Relaxed structures from a DFT study of the hcp Ru(0001) / 7 atomic planes of N-terminated rock-salt TiN(111) / CsCl-type RuAl(110) junction

They can include metastable forms and reference structures, such as a clean host or a free molecule. Learned potentials proposed many of the starting structures, and made any amorphous part.

The stack (Al30N40Ru90Ti30), relaxed in r2SCAN under constraints:
190
Lattice="5.2905 0 0 0 14.3912 0 0 0 41" pbc="T T F"
Ru 0 1.591 6.5
Ru 2.645 1.591 6.5
Ru 1.323 3.989 6.5
Ru 3.968 3.989 6.5
Ru 0 6.388 6.5
Ru 2.645 6.388 6.5
Ru 1.323 8.786 6.5
Ru 3.968 8.786 6.5
Ru 0 11.185 6.5
Ru 2.645 11.185 6.5
Ru 1.323 13.584 6.5
Ru 3.968 13.584 6.5
Ru 0 0.008 8.63
Ru 2.645 0.008 8.63
Ru 1.323 2.407 8.63
Ru 3.968 2.407 8.63
Ru 0 4.805 8.63
Ru 2.645 4.805 8.63
Ru 1.323 7.204 8.63
Ru 3.968 7.204 8.63
Ru 0 9.602 8.63
Ru 2.645 9.602 8.63
Ru 1.323 12.001 8.63
Ru 3.968 12.001 8.63
Ru 2.641 1.592 10.748
Ru 5.287 11.175 10.741
Ru 5.286 1.585 10.758
Ru 1.323 3.984 10.773
Ru 3.961 3.989 10.768
Ru 2.641 6.377 10.759
Ru 5.285 6.389 10.761
Ru 1.321 8.789 10.759
Ru 3.966 8.788 10.76
Ru 2.641 11.183 10.757
Ru 1.32 13.583 10.753
Ru 3.969 13.58 10.754
Ru 1.296 2.385 12.908
Ru 3.981 2.403 12.904
Ru 2.643 4.785 12.926
Ru 5.286 4.783 12.914
Ru 1.316 7.214 12.896
Ru 3.961 7.209 12.902
Ru 0.006 9.568 12.907
Ru 2.643 9.605 12.896
Ru 1.333 12.01 12.888
Ru 3.948 12.001 12.89
Ru 2.649 14.359 12.894
Ru 5.289 14.388 12.88
Ru 2.647 1.543 14.911
Ru 0.006 11.2 14.901
Ru 0.008 1.593 15.046
Ru 1.311 3.931 14.984
Ru 3.934 3.94 15.005
Ru 0.002 6.332 14.956
Ru 2.651 6.467 14.954
Ru 1.295 8.826 15.026
Ru 3.983 8.777 14.999
Ru 2.655 11.234 15.027
Ru 1.326 13.541 15.004
Ru 3.947 13.574 15.002
N 0.005 14.278 16.532
N 2.685 9.835 16.583
N 2.657 12.801 16.62
N 0.05 2.782 16.739
N 2.632 4.156 16.717
N 5.283 8.476 16.72
N 2.641 1.304 16.871
N 0.036 5.61 16.852
N 2.668 7.012 16.871
N 5.283 11.353 16.858
Ti 0.96 9.913 17.71
Ti 0.94 1.301 17.819
Ti 3.609 2.734 17.752
Ti 0.983 4.165 17.829
Ti 3.615 5.592 17.762
Ti 0.947 7.04 17.782
Ti 3.604 8.468 17.838
Ti 3.568 11.358 17.785
Ti 0.949 12.813 17.776
Ti 3.608 14.235 17.764
N 1.793 11.36 19.046
N 4.438 1.28 19.079
N 1.786 2.711 19.109
N 4.428 4.154 19.108
N 1.781 5.608 19.128
N 4.424 7.047 19.108
N 1.787 8.501 19.083
N 4.432 9.927 19.086
N 4.436 12.802 19.053
N 1.789 14.237 19.076
Ti 2.689 1.284 20.318
Ti 0.043 2.708 20.324
Ti 2.617 4.157 20.322
Ti 5.275 5.621 20.32
Ti 2.668 7.042 20.33
Ti 0.044 8.5 20.298
Ti 2.668 9.934 20.3
Ti 0.033 11.373 20.289
Ti 2.686 12.809 20.267
Ti 5.286 14.218 20.323
N 3.547 2.705 21.514
N 0.908 4.147 21.547
N 3.52 5.62 21.524
N 0.881 7.045 21.531
N 3.548 8.493 21.523
N 0.93 9.933 21.509
N 3.581 11.377 21.52
N 0.923 12.799 21.513
N 0.909 1.288 21.552
N 3.585 14.229 21.554
Ti 4.388 4.168 22.672
Ti 1.794 11.348 22.741
Ti 1.821 14.203 22.726
Ti 1.745 5.599 22.801
Ti 1.758 8.481 22.812
Ti 4.437 9.926 22.805
Ti 4.432 12.792 22.839
Ti 4.43 1.283 22.903
Ti 4.36 7.046 22.861
Ti 1.721 2.729 22.996
N 2.731 1.255 23.821
N 2.726 4.178 23.773
N 0.037 8.472 23.765
N 5.19 2.837 23.883
N 2.732 9.924 23.898
N 0.129 11.351 23.901
N 2.672 12.78 23.936
N 5.243 5.606 24.04
N 2.584 7.052 23.956
N 0.165 14.244 24.023
Ru 1.958 11.281 25.405
Ru 3.817 13.777 25.384
Ru 0.201 1.666 25.509
Al 4.825 4.142 25.457
Al 1.195 6.525 25.491
Al 2.93 8.897 25.549
Ru 2.169 4.143 25.639
Ru 3.87 6.53 25.554
Ru 0.262 8.906 25.638
Al 4.645 11.374 25.643
Al 1.178 13.676 25.604
Al 2.858 1.742 25.652
Ru 2.035 0.504 27.607
Ru 3.813 2.974 27.598
Ru 0.332 5.31 27.587
Ru 2.025 7.752 27.581
Ru 3.794 10.132 27.586
Ru 0.258 12.546 27.606
Al 2.909 12.522 27.627
Al 4.662 0.554 27.693
Al 1.135 2.884 27.681
Al 2.974 5.387 27.699
Al 4.666 7.695 27.676
Al 1.175 10.179 27.707
Al 2.935 1.741 29.725
Ru 2.06 4.133 29.747
Al 4.706 4.133 29.734
Al 1.174 6.534 29.727
Ru 0.265 8.93 29.743
Al 2.91 8.935 29.732
Ru 2.042 11.346 29.745
Al 4.682 11.328 29.736
Al 1.151 13.729 29.745
Ru 3.798 13.725 29.743
Ru 0.284 1.731 29.759
Ru 3.818 6.536 29.765
Ru 2.044 0.539 31.837
Al 4.69 0.539 31.837
Al 1.163 2.937 31.837
Ru 3.808 2.937 31.837
Ru 0.281 5.336 31.837
Al 2.926 5.336 31.837
Ru 2.044 7.734 31.837
Al 4.69 7.734 31.837
Al 1.163 10.133 31.837
Ru 3.808 10.133 31.837
Ru 0.281 12.531 31.837
Al 2.926 12.531 31.837
Ru 0.281 1.738 33.941
Al 2.926 1.738 33.941
Ru 2.044 4.137 33.941
Al 4.69 4.137 33.941
Al 1.163 6.535 33.941
Ru 3.808 6.535 33.941
Ru 0.281 8.934 33.941
Al 2.926 8.934 33.941
Ru 2.044 11.332 33.941
Al 4.69 11.332 33.941
Al 1.163 13.731 33.941
Ru 3.808 13.731 33.941

The stack (Al30N40Ru89Ti30), relaxed in r2SCAN under constraints:
189
Lattice="5.2905 0 0 0 14.3912 0 0 0 41" pbc="T T F"
Ru 0 1.591 6.5
Ru 2.645 1.591 6.5
Ru 1.323 3.989 6.5
Ru 3.968 3.989 6.5
Ru 0 6.388 6.5
Ru 2.645 6.388 6.5
Ru 1.323 8.786 6.5
Ru 3.968 8.786 6.5
Ru 0 11.185 6.5
Ru 2.645 11.185 6.5
Ru 1.323 13.584 6.5
Ru 3.968 13.584 6.5
Ru 0 0.008 8.63
Ru 2.645 0.008 8.63
Ru 1.323 2.407 8.63
Ru 3.968 2.407 8.63
Ru 0 4.805 8.63
Ru 2.645 4.805 8.63
Ru 1.323 7.204 8.63
Ru 3.968 7.204 8.63
Ru 0 9.602 8.63
Ru 2.645 9.602 8.63
Ru 1.323 12.001 8.63
Ru 3.968 12.001 8.63
Ru 1.318 3.991 10.738
Ru 3.964 13.572 10.737
Ru 2.64 1.59 10.753
Ru 5.285 1.589 10.752
Ru 3.965 3.987 10.753
Ru 0 6.394 10.759
Ru 2.641 6.381 10.77
Ru 1.319 8.786 10.758
Ru 3.966 8.791 10.757
Ru 2.639 11.186 10.775
Ru 5.287 11.191 10.762
Ru 1.32 13.569 10.779
Ru 0.011 0.018 12.88
Ru 2.634 0.015 12.888
Ru 1.31 2.371 12.889
Ru 3.964 2.404 12.87
Ru 2.668 4.789 12.895
Ru 5.272 4.819 12.893
Ru 1.32 7.186 12.901
Ru 3.964 7.173 12.902
Ru 2.635 9.631 12.879
Ru 5.285 9.627 12.904
Ru 1.352 11.99 12.936
Ru 3.927 11.965 12.895
Ru 1.309 3.963 14.89
Ru 3.957 8.729 14.933
Ru 1.315 8.887 14.926
Ru 3.952 13.602 14.888
Ru 0.015 1.574 14.995
Ru 2.621 1.565 15.001
Ru 3.95 4.007 15.042
Ru 2.655 6.325 14.999
Ru 0.03 6.381 14.995
Ru 5.108 11.143 14.989
Ru 1.297 13.641 15.02
N 3.953 2.394 16.495
N 1.317 0.938 16.619
N 1.226 12.41 16.634
N 3.91 5.329 16.667
N 1.33 6.7 16.691
N 3.989 11.004 16.714
N 3.931 8.152 16.839
N 1.293 9.578 16.789
N 3.945 13.877 16.825
N 1.314 3.836 16.85
Ti 2.99 12.414 17.618
Ti 0.368 2.373 17.744
Ti 0.361 5.282 17.729
Ti 0.365 8.149 17.746
Ti 3.021 9.607 17.709
Ti 0.378 13.89 17.735
Ti 3.028 0.943 17.806
Ti 3.029 3.837 17.751
Ti 2.992 6.714 17.832
Ti 0.388 11.022 17.802
N 4.814 0.944 19.027
N 2.173 2.388 19.039
N 4.805 3.827 19.044
N 2.168 13.884 19.026
N 2.168 5.26 19.072
N 4.816 6.701 19.075
N 2.166 8.146 19.099
N 4.829 9.578 19.09
N 2.182 11.031 19.059
N 4.827 12.464 19.074
Ti 3.924 13.886 20.249
Ti 1.25 0.952 20.253
Ti 3.94 2.369 20.255
Ti 1.334 3.811 20.262
Ti 3.909 5.266 20.286
Ti 1.262 6.685 20.313
Ti 3.969 8.16 20.326
Ti 1.295 9.566 20.286
Ti 3.92 11.007 20.293
Ti 1.301 12.481 20.266
N 3.06 0.953 21.474
N 0.424 2.366 21.471
N 3.048 3.832 21.502
N 0.406 5.275 21.48
N 3.047 6.687 21.531
N 0.381 8.143 21.543
N 3.052 9.588 21.512
N 0.386 11.016 21.5
N 3.029 12.454 21.484
N 0.411 13.9 21.487
Ti 4.863 3.821 22.628
Ti 2.136 8.183 22.704
Ti 2.163 11.035 22.726
Ti 4.909 0.947 22.815
Ti 2.242 2.393 22.773
Ti 4.805 9.588 22.825
Ti 4.808 12.461 22.772
Ti 2.2 13.901 22.772
Ti 4.82 6.71 22.886
Ti 2.237 5.258 22.959
N 1.239 3.798 23.729
N 3.92 13.929 23.722
N 1.23 6.714 23.791
N 1.369 0.95 23.915
N 4.056 5.145 23.85
N 1.301 9.591 23.944
N 3.833 11.047 23.88
N 1.223 12.468 23.871
N 3.99 2.378 23.987
N 3.787 8.128 24.005
Al 4.383 3.846 25.416
Ru 0.103 8.612 25.371
Ru 1.974 11.11 25.387
Al 2.728 1.448 25.455
Ru 0.056 1.463 25.507
Ru 3.735 6.33 25.469
Al 0.988 13.484 25.524
Ru 1.753 3.836 25.612
Al 1.073 6.247 25.618
Al 2.734 8.712 25.558
Al 4.582 11.005 25.626
Ru 3.661 13.463 25.576
Ru 3.589 2.677 27.542
Ru 1.895 0.235 27.551
Al 4.54 0.287 27.626
Ru 0.116 5.01 27.557
Al 2.795 5.106 27.644
Ru 1.894 7.485 27.57
Ru 3.666 9.831 27.576
Al 1.018 9.859 27.603
Ru 0.134 12.249 27.563
Al 0.944 2.593 27.667
Al 4.557 7.432 27.662
Al 2.759 12.207 27.68
Ru 0.103 1.449 29.728
Al 2.75 1.455 29.69
Ru 1.865 3.854 29.711
Al 4.51 3.852 29.696
Al 0.992 6.246 29.687
Ru 3.643 6.255 29.724
Al 2.774 8.649 29.712
Ru 0.128 8.653 29.711
Ru 1.885 11.033 29.714
Al 4.533 11.05 29.703
Al 1.017 13.445 29.701
Ru 3.662 13.451 29.71
Ru 1.881 0.252 31.802
Al 4.527 0.252 31.802
Al 1 2.651 31.802
Ru 3.645 2.651 31.802
Ru 0.118 5.05 31.802
Al 2.763 5.05 31.802
Ru 1.881 7.448 31.802
Al 4.527 7.448 31.802
Al 1 9.847 31.802
Ru 3.645 9.847 31.802
Ru 0.118 12.245 31.802
Al 2.763 12.245 31.802
Ru 0.118 1.452 33.906
Al 2.763 1.452 33.906
Ru 1.881 3.85 33.906
Al 4.527 3.85 33.906
Al 1 6.249 33.906
Ru 3.645 6.249 33.906
Ru 0.118 8.647 33.906
Al 2.763 8.647 33.906
Ru 1.881 11.046 33.906
Al 4.527 11.046 33.906
Al 1 13.444 33.906
Ru 3.645 13.444 33.906

The stack (Al30N40Ru89Ti30), relaxed in r2SCAN under constraints:
189
Lattice="5.2905 0 0 0 14.3912 0 0 0 41" pbc="T T F"
Ru 0 1.591 6.5
Ru 2.645 1.591 6.5
Ru 1.323 3.989 6.5
Ru 3.968 3.989 6.5
Ru 0 6.388 6.5
Ru 2.645 6.388 6.5
Ru 1.323 8.786 6.5
Ru 3.968 8.786 6.5
Ru 0 11.185 6.5
Ru 2.645 11.185 6.5
Ru 1.323 13.584 6.5
Ru 3.968 13.584 6.5
Ru 0 0.008 8.63
Ru 2.645 0.008 8.63
Ru 1.323 2.407 8.63
Ru 3.968 2.407 8.63
Ru 0 4.805 8.63
Ru 2.645 4.805 8.63
Ru 1.323 7.204 8.63
Ru 3.968 7.204 8.63
Ru 0 9.602 8.63
Ru 2.645 9.602 8.63
Ru 1.323 12.001 8.63
Ru 3.968 12.001 8.63
Ru 2.639 6.392 10.746
Ru 5.289 6.385 10.747
Ru 1.315 8.781 10.743
Ru 3.961 8.78 10.728
Ru 2.64 11.181 10.744
Ru 5.288 11.188 10.746
Ru 0.004 1.586 10.802
Ru 2.644 1.601 10.79
Ru 1.32 3.96 10.757
Ru 3.963 3.978 10.768
Ru 1.323 13.603 10.76
Ru 3.964 13.589 10.764
Ru 5.271 0.026 12.915
Ru 2.665 0.059 12.939
Ru 3.993 2.393 12.95
Ru 2.639 4.83 12.865
Ru 5.278 4.814 12.871
Ru 1.31 7.208 12.862
Ru 3.966 7.168 12.874
Ru 0.009 9.613 12.87
Ru 2.612 9.597 12.871
Ru 1.317 11.973 12.872
Ru 3.962 11.963 12.85
Ru 1.326 2.34 12.964
Ru 1.326 4.037 14.898
Ru 3.96 4.085 14.95
Ru 3.952 8.783 14.868
Ru 2.621 11.174 14.948
Ru 1.316 13.523 14.906
Ru 2.637 6.368 14.965
Ru 5.245 6.412 14.997
Ru 1.315 8.82 15.009
Ru 5.269 11.142 14.973
Ru 3.979 13.5 14.973
Ru 2.789 1.587 15.35
N 1.281 7.294 16.488
N 3.893 2.982 16.634
N 3.898 5.879 16.636
N 1.284 10.265 16.592
N 3.91 11.721 16.571
N 3.894 0.206 16.667
N 1.24 1.581 16.667
N 1.237 4.429 16.824
N 3.872 8.78 16.823
N 1.247 13.136 16.832
Ti 2.203 0.168 17.72
Ti 4.951 1.594 17.657
Ti 2.197 3.02 17.721
Ti 4.837 7.327 17.692
Ti 4.828 10.239 17.683
Ti 2.194 11.67 17.74
Ti 4.801 4.432 17.758
Ti 2.192 5.898 17.752
Ti 2.152 8.787 17.769
Ti 4.812 13.142 17.757
N 3.014 4.454 19.034
N 0.371 5.9 19.015
N 3.014 7.346 19.019
N 0.374 8.793 18.991
N 3.029 10.232 19.017
N 0.373 11.665 19.016
N 3.028 13.105 19.036
N 0.37 0.165 19.052
N 3.027 1.588 19.055
N 0.372 3.013 19.057
Ti 3.857 5.917 20.242
Ti 1.231 7.355 20.234
Ti 3.929 8.782 20.218
Ti 1.264 10.228 20.234
Ti 3.921 11.651 20.24
Ti 3.896 0.158 20.258
Ti 1.207 1.576 20.288
Ti 3.901 3.036 20.289
Ti 1.288 4.462 20.252
Ti 1.278 13.116 20.27
N 4.779 4.454 21.449
N 4.761 7.365 21.446
N 2.122 8.778 21.45
N 2.144 0.151 21.482
N 4.808 1.586 21.513
N 2.14 3.036 21.504
N 2.141 5.893 21.473
N 4.789 10.222 21.46
N 2.169 11.666 21.453
N 4.813 13.107 21.474
Ti 0.326 5.907 22.604
Ti 3.059 1.55 22.681
Ti 2.961 7.339 22.733
Ti 2.992 10.22 22.74
Ti 3.032 13.084 22.698
Ti 0.387 0.14 22.79
Ti 0.372 3.024 22.849
Ti 0.287 8.783 22.793
Ti 0.381 11.663 22.755
Ti 2.954 4.474 22.927
N 3.955 5.927 23.705
N 1.276 10.195 23.696
N 3.96 3.013 23.763
N 1.132 4.584 23.823
N 3.966 11.654 23.846
N 3.9 0.129 23.901
N 3.819 8.781 23.886
N 1.364 13.077 23.855
N 1.398 1.602 23.982
N 1.195 7.349 23.964
Ru 5.063 1.112 25.338
Ru 1.441 3.402 25.446
Al 0.786 5.884 25.391
Al 2.446 8.275 25.423
Ru 3.207 13.022 25.357
Al 2.426 1.023 25.549
Ru 5.119 8.268 25.485
Al 4.183 10.638 25.499
Al 4.104 3.481 25.592
Ru 3.419 5.889 25.58
Ru 1.51 10.653 25.56
Al 0.6 13.112 25.599
Ru 3.281 2.246 27.548
Ru 5.059 4.718 27.534
Ru 1.583 7.052 27.519
Ru 3.275 9.492 27.523
Ru 5.04 11.872 27.538
Al 0.618 2.296 27.637
Al 2.38 4.625 27.62
Al 4.227 7.132 27.638
Al 0.628 9.44 27.606
Ru 1.507 14.287 27.555
Al 4.156 14.262 27.579
Al 2.418 11.914 27.652
Al 2.4 1.08 29.689
Ru 5.046 1.076 29.687
Ru 1.531 3.474 29.7
Al 4.183 3.484 29.665
Al 0.663 5.876 29.672
Ru 3.308 5.875 29.687
Al 2.423 8.274 29.666
Ru 5.069 8.278 29.703
Ru 1.512 10.669 29.685
Al 4.157 10.674 29.676
Al 0.639 13.069 29.681
Ru 3.288 13.086 29.69
Al 0.647 2.281 31.778
Ru 3.292 2.281 31.778
Al 2.41 4.679 31.778
Ru 5.055 4.679 31.778
Ru 1.528 7.078 31.778
Al 4.174 7.078 31.778
Al 0.647 9.476 31.778
Ru 3.292 9.476 31.778
Al 2.41 11.875 31.778
Ru 5.055 11.875 31.778
Ru 1.528 14.273 31.778
Al 4.174 14.273 31.778
Al 2.41 1.081 33.883
Ru 5.055 1.081 33.883
Ru 1.528 3.48 33.883
Al 4.174 3.48 33.883
Al 0.647 5.878 33.883
Ru 3.292 5.878 33.883
Al 2.41 8.277 33.883
Ru 5.055 8.277 33.883
Ru 1.528 10.675 33.883
Al 4.174 10.675 33.883
Al 0.647 13.074 33.883
Ru 3.292 13.074 33.883

One of the parted halves (Ru60), relaxed in r2SCAN with the first 24 atoms held:
60
Lattice="5.2905 0 0 0 14.3912 0 0 0 41" pbc="T T F"
Ru 0 1.591 6.5
Ru 2.645 1.591 6.5
Ru 1.323 3.989 6.5
Ru 3.968 3.989 6.5
Ru 0 6.388 6.5
Ru 2.645 6.388 6.5
Ru 1.323 8.786 6.5
Ru 3.968 8.786 6.5
Ru 0 11.185 6.5
Ru 2.645 11.185 6.5
Ru 1.323 13.584 6.5
Ru 3.968 13.584 6.5
Ru 0 0.008 8.63
Ru 2.645 0.008 8.63
Ru 1.323 2.407 8.63
Ru 3.968 2.407 8.63
Ru 0 4.805 8.63
Ru 2.645 4.805 8.63
Ru 1.323 7.204 8.63
Ru 3.968 7.204 8.63
Ru 0 9.602 8.63
Ru 2.645 9.602 8.63
Ru 1.323 12.001 8.63
Ru 3.968 12.001 8.63
Ru 2.642 1.589 10.76
Ru 5.287 1.589 10.76
Ru 1.319 3.988 10.76
Ru 3.964 3.988 10.761
Ru 2.641 6.387 10.76
Ru 5.287 6.387 10.761
Ru 1.32 8.785 10.76
Ru 3.965 8.785 10.76
Ru 2.642 11.183 10.76
Ru 5.287 11.184 10.76
Ru 1.319 13.582 10.76
Ru 3.965 13.582 10.76
Ru 0 0.005 12.908
Ru 2.645 0.004 12.908
Ru 1.322 2.403 12.907
Ru 3.967 2.402 12.908
Ru -0.001 4.802 12.908
Ru 2.645 4.802 12.908
Ru 1.322 7.2 12.907
Ru 3.967 7.2 12.907
Ru 0 9.599 12.908
Ru 2.646 9.599 12.908
Ru 1.323 11.996 12.907
Ru 3.968 11.997 12.907
Ru 2.643 1.572 14.957
Ru 5.289 1.574 14.957
Ru 1.321 3.972 14.957
Ru 3.965 3.971 14.956
Ru 2.643 6.37 14.957
Ru 5.289 6.37 14.957
Ru 1.321 8.768 14.957
Ru 3.966 8.768 14.957
Ru 2.644 11.168 14.957
Ru 5.289 11.167 14.957
Ru 1.321 13.564 14.956
Ru 3.966 13.567 14.957

One of the parted halves (Al30N40Ru30Ti30), relaxed in r2SCAN with the first 24 atoms held:
130
Lattice="5.2905 0 0 0 14.3912 0 0 0 41" pbc="T T F"
Ru 2.044 0.539 31.837
Al 4.69 0.539 31.837
Al 1.163 2.937 31.837
Ru 3.808 2.937 31.837
Ru 0.281 5.336 31.837
Al 2.926 5.336 31.837
Ru 2.044 7.734 31.837
Al 4.69 7.734 31.837
Al 1.163 10.133 31.837
Ru 3.808 10.133 31.837
Ru 0.281 12.531 31.837
Al 2.926 12.531 31.837
Ru 0.281 1.738 33.941
Al 2.926 1.738 33.941
Ru 2.044 4.137 33.941
Al 4.69 4.137 33.941
Al 1.163 6.535 33.941
Ru 3.808 6.535 33.941
Ru 0.281 8.934 33.941
Al 2.926 8.934 33.941
Ru 2.044 11.332 33.941
Al 4.69 11.332 33.941
Al 1.163 13.731 33.941
Ru 3.808 13.731 33.941
N 2.719 1.314 16.849
N 0.073 2.75 16.838
N 2.719 4.191 16.833
N 0.07 5.634 16.826
N 2.716 7.074 16.831
N 0.074 8.515 16.828
N 2.719 9.956 16.832
N 0.075 11.395 16.846
N 2.719 12.833 16.843
N 0.076 14.27 16.85
Ti 1.009 1.315 17.623
Ti 3.653 2.754 17.614
Ti 1.004 4.193 17.595
Ti 3.65 5.633 17.595
Ti 1.004 7.074 17.597
Ti 3.653 8.514 17.598
Ti 1.009 9.953 17.603
Ti 3.651 11.393 17.612
Ti 1.011 12.832 17.618
Ti 3.656 14.27 17.622
N 1.755 5.637 19.148
N 4.41 7.079 19.147
N 1.762 8.521 19.149
N 4.42 1.318 19.164
N 1.763 2.752 19.156
N 4.407 4.194 19.152
N 4.407 9.947 19.152
N 1.782 11.393 19.157
N 4.41 12.833 19.164
N 1.775 14.267 19.169
Ti 2.675 1.317 20.323
Ti 0.035 2.742 20.27
Ti 2.645 4.202 20.266
Ti 0.012 5.647 20.262
Ti 2.672 7.076 20.293
Ti 0.044 8.53 20.274
Ti 2.694 9.952 20.266
Ti 0.022 11.401 20.323
Ti 2.662 12.837 20.264
Ti 0.003 14.253 20.323
N 0.883 1.325 21.547
N 3.527 2.744 21.504
N 0.882 4.192 21.516
N 3.504 5.651 21.497
N 0.867 7.067 21.517
N 3.526 8.516 21.52
N 0.906 9.954 21.511
N 3.559 11.399 21.533
N 0.902 12.833 21.533
N 3.552 14.261 21.555
Ti 4.352 4.199 22.681
Ti 1.703 5.632 22.811
Ti 4.337 7.068 22.836
Ti 1.73 8.512 22.811
Ti 4.408 9.95 22.826
Ti 1.769 11.378 22.753
Ti 4.413 12.828 22.85
Ti 1.786 14.231 22.763
Ti 4.405 1.327 22.883
Ti 1.714 2.761 22.918
N 2.707 1.318 23.805
N 2.699 4.208 23.764
N 0.015 8.49 23.768
N 5.193 2.864 23.876
N 2.712 9.947 23.907
N 0.103 11.365 23.905
N 5.228 5.631 24.022
N 2.57 7.071 23.956
N 2.627 12.822 23.981
N 0.129 14.276 24.035
Ru 1.965 11.288 25.428
Ru 3.825 13.749 25.421
Ru 0.185 1.657 25.495
Al 4.834 4.147 25.454
Al 1.191 6.53 25.496
Ru 3.866 6.538 25.546
Al 2.916 8.897 25.545
Al 2.862 1.738 25.64
Ru 2.174 4.155 25.632
Ru 0.252 8.905 25.641
Al 1.183 13.673 25.594
Al 4.652 11.366 25.658
Ru 2.033 0.507 27.6
Ru 3.809 2.977 27.59
Ru 0.331 5.309 27.584
Ru 2.024 7.752 27.583
Ru 3.793 10.126 27.592
Ru 0.261 12.549 27.615
Al 2.909 12.52 27.643
Al 4.659 0.56 27.698
Al 1.132 2.883 27.675
Al 2.976 5.39 27.695
Al 4.664 7.691 27.676
Al 1.172 10.178 27.712
Al 2.934 1.742 29.721
Ru 2.058 4.134 29.744
Al 4.703 4.133 29.732
Al 1.173 6.533 29.727
Ru 0.264 8.929 29.744
Al 2.909 8.933 29.735
Al 4.682 11.328 29.738
Al 1.153 13.731 29.746
Ru 3.798 13.727 29.747
Ru 0.284 1.733 29.759
Ru 3.816 6.535 29.764
Ru 2.042 11.345 29.751

One of the parted halves (N40Ru60Ti30), relaxed in r2SCAN with the first 24 atoms held:
130
Lattice="5.2905 0 0 0 14.3912 0 0 0 41" pbc="T T F"
Ru 0 1.591 6.5
Ru 2.645 1.591 6.5
Ru 1.323 3.989 6.5
Ru 3.968 3.989 6.5
Ru 0 6.388 6.5
Ru 2.645 6.388 6.5
Ru 1.323 8.786 6.5
Ru 3.968 8.786 6.5
Ru 0 11.185 6.5
Ru 2.645 11.185 6.5
Ru 1.323 13.584 6.5
Ru 3.968 13.584 6.5
Ru 0 0.008 8.63
Ru 2.645 0.008 8.63
Ru 1.323 2.407 8.63
Ru 3.968 2.407 8.63
Ru 0 4.805 8.63
Ru 2.645 4.805 8.63
Ru 1.323 7.204 8.63
Ru 3.968 7.204 8.63
Ru 0 9.602 8.63
Ru 2.645 9.602 8.63
Ru 1.323 12.001 8.63
Ru 3.968 12.001 8.63
Ru 2.641 1.592 10.745
Ru 5.287 11.173 10.739
Ru 5.286 1.585 10.757
Ru 1.324 3.987 10.773
Ru 3.961 3.993 10.768
Ru 2.642 6.376 10.759
Ru 5.286 6.39 10.763
Ru 1.321 8.79 10.76
Ru 3.966 8.789 10.764
Ru 2.64 11.182 10.757
Ru 1.319 13.583 10.752
Ru 3.969 13.581 10.753
Ru 5.289 0 12.873
Ru 1.295 2.389 12.902
Ru 3.98 2.408 12.901
Ru 2.644 4.787 12.927
Ru 5.286 4.781 12.916
Ru 1.318 7.217 12.902
Ru 3.961 7.209 12.904
Ru 0.007 9.568 12.909
Ru 2.64 9.603 12.896
Ru 1.333 12.011 12.885
Ru 3.948 12.002 12.888
Ru 2.648 14.359 12.891
Ru 2.647 1.545 14.902
Ru 0.004 11.202 14.898
Ru 0.007 1.598 15.042
Ru 1.307 3.929 14.991
Ru 3.938 3.932 15.017
Ru 0.002 6.334 14.96
Ru 2.65 6.469 14.961
Ru 1.285 8.817 15.037
Ru 3.98 8.781 15.005
Ru 2.653 11.249 15.03
Ru 1.329 13.543 15.003
Ru 3.943 13.571 15.003
N 0.001 14.294 16.511
N 2.683 9.835 16.571
N 2.652 12.806 16.604
N 0.053 2.811 16.716
N 2.638 4.18 16.711
N 5.287 8.491 16.723
N 5.284 11.354 16.849
N 2.646 1.33 16.857
N 0.04 5.632 16.859
N 2.678 7.026 16.872
Ti 3.614 2.756 17.742
Ti 0.957 9.927 17.74
Ti 0.935 1.316 17.794
Ti 0.991 4.184 17.834
Ti 3.621 5.619 17.79
Ti 0.962 7.056 17.778
Ti 3.62 8.492 17.835
Ti 3.565 11.361 17.781
Ti 0.934 12.826 17.772
Ti 3.582 14.246 17.774
N 4.435 12.814 19.048
N 4.433 1.303 19.067
N 1.789 2.734 19.109
N 4.437 4.17 19.111
N 1.793 5.624 19.137
N 4.435 7.054 19.128
N 1.795 8.503 19.098
N 4.434 9.942 19.088
N 1.788 11.372 19.051
N 1.788 14.253 19.054
Ti 2.657 1.287 20.293
Ti 5.282 2.724 20.345
Ti 2.639 4.162 20.346
Ti 5.288 8.512 20.326
Ti 2.638 9.958 20.339
Ti 0.009 11.379 20.28
Ti 2.662 12.823 20.283
Ti 0.015 14.236 20.307
Ti 5.284 5.626 20.355
Ti 2.635 7.057 20.36
N 0.906 1.295 21.444
N 0.919 9.939 21.448
N 3.552 11.376 21.44
N 0.913 12.819 21.431
N 3.564 14.249 21.433
N 3.56 2.738 21.458
N 0.91 4.174 21.466
N 3.554 5.619 21.472
N 0.91 7.062 21.473
N 3.556 8.506 21.456
Ti 4.319 1.297 22.992
Ti 1.674 2.736 23.006
Ti 4.321 4.177 23.02
Ti 1.677 5.619 23.024
Ti 4.322 7.061 23.02
Ti 1.673 8.502 23.014
Ti 4.316 9.942 22.997
Ti 1.673 11.379 22.981
Ti 4.316 12.815 22.974
Ti 1.67 14.252 22.978
N 2.607 1.294 23.76
N 5.253 2.733 23.776
N 2.606 4.175 23.784
N 5.252 5.619 23.789
N 2.608 7.063 23.787
N 5.25 8.505 23.778
N 2.607 9.945 23.77
N 5.254 11.382 23.754
N 2.609 12.816 23.75
N 5.255 14.249 23.756
